Relaxed surfaces of Sc2InS4 (Fd-3m)

Miller indices refer to the conventional cell with roughly a = 10.9 Å. A slab's termination, or an adsorbate's site, needn't be the most stable one. Unless it was free, the lattice is the bulk crystal's, which may come from another functional.

A (100) slab (8 In, 32 S and 16 Sc atoms), relaxed in r2SCAN with the first 26 atoms held:
56
Lattice="7.6487 0 0 0 15.2974 0 0 0 25.7169" pbc="T T F"
S 3.824 0.16 11.393
S 3.824 3.665 11.393
S 3.824 7.808 11.393
S 3.824 11.313 11.393
Sc 1.912 1.912 11.506
Sc 5.737 1.912 11.506
Sc 1.912 9.561 11.506
Sc 5.737 9.561 11.506
S 0 0.16 11.619
S 0 3.665 11.619
S 0 7.808 11.619
S 0 11.313 11.619
In 3.824 5.737 12.858
In 3.824 13.385 12.858
S 1.752 1.912 14.098
S 5.896 1.912 14.098
S 1.752 9.561 14.098
S 5.896 9.561 14.098
Sc 0 0 14.211
Sc 0 3.824 14.211
Sc 0 7.649 14.211
Sc 0 11.473 14.211
S 1.752 5.737 14.323
S 5.896 5.737 14.323
S 1.752 13.385 14.323
S 5.896 13.385 14.323
In 0 9.561 7.089
S 2.118 5.737 8.647
S 5.53 5.737 8.647
S 2.118 13.385 8.647
S 5.53 13.385 8.647
S 2.084 1.912 8.935
S 5.565 1.912 8.935
S 2.091 9.561 8.882
S 5.558 9.561 8.882
Sc 3.824 0.086 8.962
Sc 3.824 3.738 8.962
Sc 3.824 7.602 8.977
Sc 3.824 11.519 8.977
In 0 5.711 10.003
In 0 13.411 10.003
In 3.824 1.912 15.704
In 3.824 9.561 15.727
Sc 1.892 5.698 16.748
Sc 5.757 5.698 16.748
Sc 1.892 13.423 16.748
Sc 5.757 13.423 16.748
S 0 4.026 16.793
S 0 7.497 16.828
S 0 11.625 16.828
S 0 15.096 16.793
S 3.824 4.028 17.046
S 3.824 15.094 17.046
S 3.824 7.437 17.097
S 3.824 11.685 17.097
In 0 9.561 18.64

A (100) slab (4 In, 16 S and 8 Sc atoms), relaxed in r2SCAN with the first 14 atoms held:
28
Lattice="7.6487 0 0 0 7.6487 0 0 0 24.4777" pbc="T T F"
S 1.912 2.072 10.154
S 1.912 5.577 10.154
Sc 0 3.824 10.267
Sc 3.824 3.824 10.267
S 5.737 2.072 10.38
S 5.737 5.577 10.38
In 1.912 0 11.619
S 3.984 3.824 12.858
S 7.489 3.824 12.858
Sc 5.737 1.912 12.971
Sc 5.737 5.737 12.971
S 3.984 0 13.084
S 7.489 0 13.084
In 1.912 3.824 14.323
S 0.221 0 7.458
S 3.603 0 7.458
Sc 1.912 1.984 7.722
S 0.172 3.824 7.718
S 3.653 3.824 7.718
Sc 1.912 5.665 7.722
In 5.737 0 8.723
Sc 0.042 0 15.499
Sc 3.783 0 15.499
S 5.737 1.732 15.608
S 5.737 5.916 15.608
S 1.912 1.73 15.806
S 1.912 5.919 15.806
In 5.737 3.824 17.383

A (310) slab (12 In, 48 S and 24 Sc atoms), relaxed in r2SCAN:
84
Lattice="10.8169 0 0 0 17.103 0 0 0 25.3046" pbc="T T F"
S 2.328 10.711 7.377
S 8.485 10.187 7.572
In 4.3 8.676 7.66
Sc 10.759 10.756 7.967
In 0.647 16.376 7.971
S 5.122 4.308 8.204
S 0.177 13.17 8.413
S 0.311 4.318 8.532
S 5.3 12.916 8.544
Sc 2.789 12.797 8.641
Sc 2.801 4.576 8.845
S 8.296 6.838 9.214
S 7.971 15.558 9.166
S 2.87 15.296 9.337
Sc 10.795 6.592 9.549
S 2.539 6.892 9.49
Sc 5.42 15.238 9.502
Sc 8.083 9.329 9.799
S 5.583 0.683 9.867
In 6.638 5.123 9.907
S 10.711 9.21 9.957
S 10.678 0.835 10.227
S 5.522 9.429 10.181
In 9.356 13.778 10.171
Sc 8.094 0.727 10.298
Sc 5.469 11.877 10.844
S 8.184 3.253 10.868
Sc 10.81 3.305 10.865
S 8.052 11.805 10.989
S 2.857 12.093 11.018
S 2.616 3.504 11.068
In 4.143 1.566 11.667
In 1.333 10.225 11.732
S 5.288 14.367 11.803
Sc 2.691 14.582 11.821
S 0.127 5.795 11.87
Sc 2.728 5.978 11.925
S 5.323 6.028 11.935
S 0.102 14.631 11.975
S 8.06 8.692 12.54
S 2.845 8.438 12.643
Sc 5.484 8.525 12.594
Sc 0.076 0.026 12.71
S 8.253 0.114 12.662
S 2.652 16.962 12.765
S 5.511 11.023 13.33
S 10.731 2.523 13.37
Sc 8.137 2.573 13.379
S 5.536 2.756 13.434
Sc 8.1 11.072 13.483
S 10.696 11.287 13.501
In 9.551 6.986 13.637
In 6.741 15.429 13.573
S 8.025 5.048 14.237
S 8.266 13.561 14.287
S 2.644 13.849 14.316
Sc 5.401 5.247 14.44
S 2.776 5.298 14.437
Sc 0.06 13.778 14.461
Sc 2.685 7.824 15.007
S 5.269 7.716 15.078
In 3.947 11.877 15.133
S 0.113 16.225 15.124
S 5.302 16.445 15.348
In 1.229 3.429 15.397
S 0.175 7.868 15.437
Sc 2.675 16.326 15.506
S 7.948 1.659 15.814
Sc 5.387 1.96 15.756
Sc 0.011 10.417 15.803
S 8.278 10.359 15.967
S 2.888 1.713 16.09
S 2.562 10.097 16.138
Sc 8.209 3.975 16.459
Sc 8.198 12.857 16.664
S 5.72 4.234 16.772
S 10.709 12.738 16.761
S 5.585 12.484 16.891
S 10.53 4.243 17.1
In 6.055 9.279 17.334
Sc 5.35 14.898 17.337
In 9.708 16.978 17.645
S 3.076 15.467 17.733
S 7.737 14.943 17.928

A (311) slab (8 In, 32 S and 16 Sc atoms), relaxed in r2SCAN with the first 22 atoms held:
56
Lattice="7.6487 0 0 -3.8243 12.6839 0 0 0 27.9456" pbc="T T F"
Sc 0 5.765 11.629
Sc 3.824 5.765 11.629
Sc 1.912 12.107 11.629
In -1.912 9.801 12.037
S 1.912 7.399 12.274
S -0.16 1.105 12.546
S 3.984 1.105 12.546
S -1.912 7.302 12.478
Sc 5.737 2.883 13.26
S -0.16 4.66 13.973
S 3.984 4.66 13.973
S 1.912 11.147 14.041
S -1.912 11.051 14.245
In 1.912 8.648 14.483
Sc 0 0 14.89
Sc 3.824 0 14.89
Sc -1.912 6.342 14.89
In 1.912 4.036 15.298
S 5.737 1.633 15.535
S 1.912 1.537 15.74
S -0.16 8.023 15.808
S 3.984 8.023 15.808
In -1.938 7.426 7.2
S 0.428 3.613 7.424
S -1.899 10.139 7.602
S 1.931 9.873 7.79
In 5.597 3.399 8.178
Sc 1.707 5.094 8.649
Sc 0.021 11.352 8.616
Sc 3.836 11.369 8.607
S 1.939 0.36 9.081
S 3.648 6.725 9.247
S 5.753 0.314 9.274
S 0.07 6.847 9.323
Sc 1.935 8.48 9.857
S 0.21 10.291 10.879
S 3.629 10.296 10.869
S 1.913 4.121 10.958
S 5.747 4.135 11.036
In 1.904 1.605 11.146
Sc -1.976 9.837 16.662
S -0.15 11.551 17.207
S 5.798 5.324 17.325
S 3.952 11.62 17.254
S 1.886 5.312 17.424
In 5.936 2.84 17.806
Sc 1.947 0.548 17.968
Sc -0.015 7.12 18.084
Sc 3.791 6.923 18.411
S -1.91 8.542 18.825
S 1.853 8.413 18.889
S 3.883 1.975 18.957
S 0.341 2.239 19.118
In 1.862 11.103 19.305
Sc 2.35 3.832 19.365
S 3.572 5.525 20.41

A (111) slab (8 In, 32 S and 16 Sc atoms), relaxed in r2SCAN:
56
Lattice="7.6487 0 0 0 13.2479 0 0 0 27.3902" pbc="T T F"
In 5.737 3.657 7.54
In 1.912 9.631 7.587
Sc 1.912 1.106 8.001
S 0.122 2.139 9.129
S 3.702 2.139 9.129
S 1.912 12.294 9.126
S 3.863 8.8 9.236
S 7.61 8.8 9.236
S 1.912 5.482 9.256
S 5.737 5.518 9.31
S 5.737 12.186 9.277
Sc 3.844 6.67 10.428
Sc 7.629 6.67 10.428
Sc 5.737 9.856 10.401
Sc 1.912 3.413 10.592
Sc 3.879 13.194 10.59
Sc 7.594 13.194 10.59
S 1.912 1.105 11.998
S 5.737 7.726 11.994
S 5.737 0.98 12.095
S 0.145 4.489 12.138
S 3.68 4.489 12.138
S 1.912 7.558 12.134
S 3.948 11.115 12.108
S 7.525 11.115 12.108
In 5.737 3.348 12.924
In 1.912 9.907 12.929
Sc 1.912 5.576 13.693
Sc 5.737 12.087 13.697
In 1.912 1.068 14.466
In 5.737 7.757 14.461
S 1.912 3.436 15.296
S 0.123 6.548 15.282
S 3.701 6.548 15.282
S 5.737 10.106 15.256
S 3.969 13.175 15.252
S 7.504 13.175 15.252
S 5.737 3.311 15.392
S 1.912 9.938 15.397
Sc 5.737 1.003 16.798
Sc 0.055 4.47 16.801
Sc 3.77 4.47 16.801
Sc 1.912 7.807 16.989
Sc 0.019 10.994 16.962
Sc 3.805 10.994 16.962
S 1.912 5.477 18.113
S 1.912 12.146 18.081
S 5.737 12.182 18.134
S 0.039 8.864 18.154
S 3.785 8.864 18.154
S 3.947 2.277 18.261
S 7.526 2.277 18.261
S 5.737 5.37 18.264
Sc 5.737 3.31 19.39
In 5.737 8.033 19.803
In 1.912 0.759 19.851

A (111) slab (12 In, 48 S and 24 Sc atoms), relaxed in r2SCAN with the first 30 atoms held:
84
Lattice="13.2479 0 0 6.624 11.473 0 0 0 28.2361" pbc="T T F"
Sc 0 0 12.199
Sc 6.624 0 12.199
Sc 3.312 1.912 12.199
Sc 6.624 3.824 12.199
Sc 13.248 3.824 12.199
Sc 9.936 5.737 12.199
Sc 6.624 7.649 12.199
Sc 13.248 7.649 12.199
Sc 16.56 9.561 12.199
S 1.104 1.912 13.565
S 7.728 5.737 13.565
S 14.352 9.561 13.565
S 4.508 0.16 13.695
S 7.544 1.912 13.695
S 4.508 3.665 13.695
S 11.132 3.984 13.695
S 14.168 5.737 13.695
S 11.132 7.489 13.695
S 4.508 7.808 13.695
S 7.544 9.561 13.695
S 17.756 11.313 13.695
In 9.936 1.912 14.541
In 3.312 5.737 14.541
In 9.936 9.561 14.541
Sc 5.52 1.912 15.322
Sc 12.144 5.737 15.322
Sc 5.52 9.561 15.322
In 1.104 1.912 16.102
In 7.728 5.737 16.102
In 14.352 9.561 16.102
S 0.129 0.223 7.627
S 6.518 7.42 7.674
S 16.414 9.355 7.674
In 3.768 6.526 8.218
In 5.581 9.667 8.283
In 9.97 1.918 9.047
In 9.924 9.593 9.047
Sc 0.938 1.625 9.464
Sc 7.523 6.037 9.462
Sc 14.715 9.533 9.462
S 8.683 4.085 10.605
S 12.444 9.562 10.605
S 2.037 3.529 10.655
S 2.155 0.011 10.845
S 12.18 1.871 10.845
S 5.576 5.78 10.849
S 8.774 7.624 10.819
S 15.466 7.719 10.849
S 15.464 11.411 10.819
S 5.53 1.904 10.931
S 12.132 5.742 10.931
S 5.527 9.572 10.857
S 6.718 0.211 16.823
S 6.722 3.611 16.823
S 10.072 5.924 16.823
S 13.014 7.627 16.823
S 6.391 7.67 16.823
S 16.695 9.37 16.823
S 3.484 1.913 16.975
S 13.163 3.974 16.975
S 6.538 11.325 16.978
S 10.09 1.911 17.076
S 3.234 5.601 17.077
S 9.858 9.694 17.076
Sc 4.771 3.828 18.362
Sc 10.859 4.127 18.363
Sc 14.178 6.046 18.362
Sc 7.551 9.252 18.362
Sc 17.485 11.166 18.362
Sc 11.392 11.468 18.363
Sc 7.949 1.909 18.661
Sc 4.305 7.457 18.661
Sc 10.927 7.838 18.661
S 5.59 1.911 19.712
S 12.108 5.796 19.712
S 5.484 9.498 19.716
S 9 0.036 19.814
S 9.003 3.781 19.818
S 5.401 5.609 19.816
S 15.405 7.482 19.816
S 8.779 7.812 19.814
S 12.02 9.687 19.818
In 7.729 5.734 21.429
In 14.349 9.56 21.429
